Relaxed structures: Fm-3m Ag(111) on P21/c Sr2B2O5(001)

11 cells of Ag(111) on 2 of Sr2B2O5(001), with [2-31] along [100]; the film is strained by +4.7% and −0.9% in the plane and −1.3% along its normal. The learned potential PET-MAD placed the film on the substrate, for up to three pairs of terminations. DFT then relaxed up to 6 Å on each side of the interface, with the rest of the substrate held and the rest of the film rigid, and the same atoms of each slab alone.

The interface (Ag55B32O80Sr32), relaxed in r2SCAN+rVV10:
199
Lattice="0 7.7226 0 -10.6707 0 0 0 0 48" pbc="T T F"
O -6.015 6.994 7.301
O -0.68 6.994 7.301
Sr -7.571 1.355 7.564
Sr -2.236 1.355 7.564
O -9.163 3.147 7.584
O -3.828 3.147 7.584
O -6.235 3.324 7.759
O -0.899 3.324 7.759
Sr -7.756 5.225 7.816
Sr -2.421 5.225 7.816
B -10.313 3.571 8.148
B -4.978 3.571 8.148
B -10.531 7.442 8.271
B -5.195 7.442 8.271
O -9.176 7.328 8.392
O -3.84 7.328 8.392
O -5.945 0.465 9.278
O -0.61 0.465 9.278
O -10.067 4.434 9.3
O -4.731 4.434 9.3
O -6.892 5.241 10.133
O -1.557 5.241 10.133
B -5.539 5.141 10.251
B -0.204 5.141 10.251
B -5.726 1.266 10.422
B -0.39 1.266 10.422
Sr -8.262 7.31 10.845
Sr -2.927 7.31 10.845
O -9.854 1.459 10.992
O -4.519 1.459 10.992
O -6.878 1.725 10.984
O -1.542 1.725 10.984
Sr -8.479 3.531 11.185
Sr -3.144 3.531 11.185
O -10.134 5.647 11.278
O -4.799 5.647 11.278
O -7.495 7.284 13.202
O -2.16 7.284 13.202
Sr -5.817 1.72 13.294
Sr -0.482 1.72 13.294
O -7.184 3.795 13.449
O -1.849 3.795 13.449
O -9.539 3.505 13.526
O -4.203 3.505 13.526
Sr -5.576 5.646 13.63
Sr -0.241 5.646 13.63
B -8.374 3.959 14.066
B -3.039 3.959 14.066
B -8.251 0.102 14.198
B -2.915 0.102 14.198
O -9.598 0.01 14.336
O -4.263 0.01 14.336
O -7.451 0.867 15.12
O -2.116 0.867 15.12
O -8.555 4.722 15.252
O -3.22 4.722 15.252
O -6.408 5.579 16.036
O -1.073 5.579 16.036
B -7.755 5.487 16.174
B -2.42 5.487 16.174
B -7.631 1.631 16.306
B -2.296 1.631 16.306
Sr -10.429 7.666 16.743
Sr -5.094 7.666 16.743
O -6.467 2.085 16.846
O -1.132 2.085 16.846
O -8.822 1.794 16.923
O -3.486 1.794 16.923
Sr -10.189 3.87 17.078
Sr -4.854 3.87 17.078
O -8.511 6.029 17.17
O -3.176 6.029 17.17
O -5.843 7.639 19.104
O -0.508 7.639 19.104
Sr -7.521 2.075 19.195
Sr -2.186 2.075 19.195
O -9.135 3.86 19.427
O -3.8 3.86 19.427
O -6.154 4.151 19.35
O -0.819 4.151 19.35
Sr -7.762 6.001 19.531
Sr -2.426 6.001 19.531
B -10.299 4.314 19.967
B -4.964 4.314 19.967
B -10.423 0.458 20.099
B -5.088 0.458 20.099
O -9.076 0.366 20.237
O -3.74 0.366 20.237
O -5.887 1.223 21.022
O -0.552 1.223 21.022
O -10.119 5.078 21.153
O -4.783 5.078 21.153
O -6.93 5.935 21.938
O -1.595 5.935 21.938
B -5.583 5.843 22.076
B -0.248 5.843 22.076
B -5.707 1.986 22.208
B -0.371 1.986 22.208
Sr -8.244 0.299 22.644
Sr -2.909 0.299 22.644
O -6.871 2.441 22.748
O -1.536 2.441 22.748
O -9.852 2.15 22.825
O -4.517 2.15 22.825
Sr -8.485 4.225 22.98
Sr -3.149 4.225 22.98
O -10.163 6.384 23.071
O -4.827 6.384 23.071
O -7.488 0.335 25.031
O -2.13 0.289 24.984
Sr -5.819 2.408 25.095
Sr -0.49 2.42 25.087
O -9.557 4.214 25.306
O -4.231 4.216 25.267
O -7.197 4.487 25.295
O -1.871 4.491 25.277
Sr -5.606 6.362 25.416
Sr -0.258 6.365 25.42
B -3.085 4.676 25.837
B -8.405 4.678 25.863
B -2.885 0.787 26.004
O -4.236 0.681 26.12
B -8.242 0.841 26.052
O -9.593 0.733 26.162
O -2.083 1.502 26.961
O -7.444 1.562 27.013
O -8.63 5.491 27.004
O -3.321 5.475 26.981
O -6.514 6.335 27.828
O -1.184 6.304 27.798
B -2.522 6.165 27.967
B -7.863 6.261 27.968
B -2.406 2.382 28.07
B -7.724 2.295 28.231
O -3.684 2.596 28.394
Sr -5.122 0.647 28.489
Sr -10.571 0.704 28.483
O -8.988 2.554 28.605
O -1.296 2.856 28.687
Sr -5.012 4.54 28.685
Sr -10.294 4.578 28.666
O -6.59 2.648 28.895
O -8.668 6.785 28.923
O -3.3 6.599 28.992
Ag -1.653 3.433 31.346
Ag -2.64 6.293 31.303
Ag -8.431 7.611 31.316
Ag -6.506 2.071 31.375
Ag -9.404 2.73 31.436
Ag -3.624 1.389 31.534
Ag -7.477 4.863 31.52
Ag -5.56 6.957 31.537
Ag -0.722 0.65 31.595
Ag -10.443 5.589 31.622
Ag -4.574 4.19 31.689
Ag -6.842 0.381 33.728
Ag -9.666 1.017 33.745
Ag -1.976 1.791 33.795
Ag -4.89 2.429 33.813
Ag -7.766 3.148 33.753
Ag -10.662 3.808 33.764
Ag -2.844 4.563 33.76
Ag -5.864 5.29 33.843
Ag -8.742 5.977 33.798
Ag -1.026 6.691 33.813
Ag -3.858 7.335 33.763
Ag -2.248 0.041 36.084
Ag -5.159 0.743 36.084
Ag -8.069 1.445 36.084
Ag -0.308 2.147 36.084
Ag -3.219 2.849 36.084
Ag -6.129 3.551 36.084
Ag -9.039 4.253 36.084
Ag -1.278 4.955 36.084
Ag -4.189 5.657 36.084
Ag -7.099 6.359 36.084
Ag -10.009 7.062 36.084
Ag -0.594 0.464 38.387
Ag -3.504 1.166 38.387
Ag -6.414 1.868 38.387
Ag -9.324 2.57 38.387
Ag -1.564 3.272 38.387
Ag -4.474 3.974 38.387
Ag -7.384 4.676 38.387
Ag -10.294 5.378 38.387
Ag -2.534 6.08 38.387
Ag -5.444 6.782 38.387
Ag -8.354 7.484 38.387
Ag -6.701 0.182 40.702
Ag -9.611 0.884 40.702
Ag -1.851 1.587 40.702
Ag -4.761 2.289 40.702
Ag -7.671 2.991 40.702
Ag -10.581 3.693 40.702
Ag -2.821 4.395 40.702
Ag -5.731 5.097 40.702
Ag -8.641 5.799 40.702
Ag -0.88 6.501 40.702
Ag -3.791 7.203 40.702

The strained slab of Fm-3m Ag(111) alone (Ag55), relaxed in r2SCAN+rVV10:
55
Lattice="0 7.7226 0 -10.6707 0 0 0 0 22.4" pbc="T T F"
Ag -0.696 0.681 6.609
Ag -3.608 1.382 6.609
Ag -6.517 2.084 6.609
Ag -9.427 2.787 6.61
Ag -1.667 3.489 6.61
Ag -4.577 4.19 6.61
Ag -7.488 4.892 6.61
Ag -10.397 5.595 6.608
Ag -2.636 6.297 6.608
Ag -5.547 6.998 6.609
Ag -8.458 7.701 6.61
Ag -6.803 0.385 8.902
Ag -9.714 1.087 8.902
Ag -1.953 1.79 8.902
Ag -4.863 2.491 8.902
Ag -7.772 3.193 8.902
Ag -0.013 3.896 8.902
Ag -2.924 4.599 8.902
Ag -5.833 5.299 8.902
Ag -8.743 6.002 8.902
Ag -0.983 6.703 8.902
Ag -3.892 7.405 8.901
Ag -2.245 0.086 11.205
Ag -5.155 0.788 11.205
Ag -8.065 1.49 11.205
Ag -0.305 2.192 11.205
Ag -3.215 2.894 11.205
Ag -6.125 3.596 11.205
Ag -9.035 4.298 11.205
Ag -1.275 5 11.205
Ag -4.185 5.703 11.205
Ag -7.095 6.405 11.205
Ag -10.005 7.107 11.205
Ag -0.59 0.509 13.508
Ag -3.501 1.211 13.508
Ag -6.411 1.913 13.508
Ag -9.321 2.615 13.508
Ag -1.56 3.317 13.508
Ag -4.471 4.019 13.508
Ag -7.381 4.721 13.508
Ag -10.291 5.423 13.508
Ag -2.53 6.125 13.508
Ag -5.441 6.827 13.508
Ag -8.351 7.529 13.508
Ag -6.697 0.228 15.822
Ag -9.607 0.93 15.822
Ag -1.847 1.632 15.822
Ag -4.757 2.334 15.822
Ag -7.667 3.036 15.822
Ag -10.578 3.738 15.822
Ag -2.817 4.44 15.822
Ag -5.727 5.142 15.822
Ag -8.637 5.844 15.822
Ag -0.877 6.546 15.822
Ag -3.787 7.248 15.822
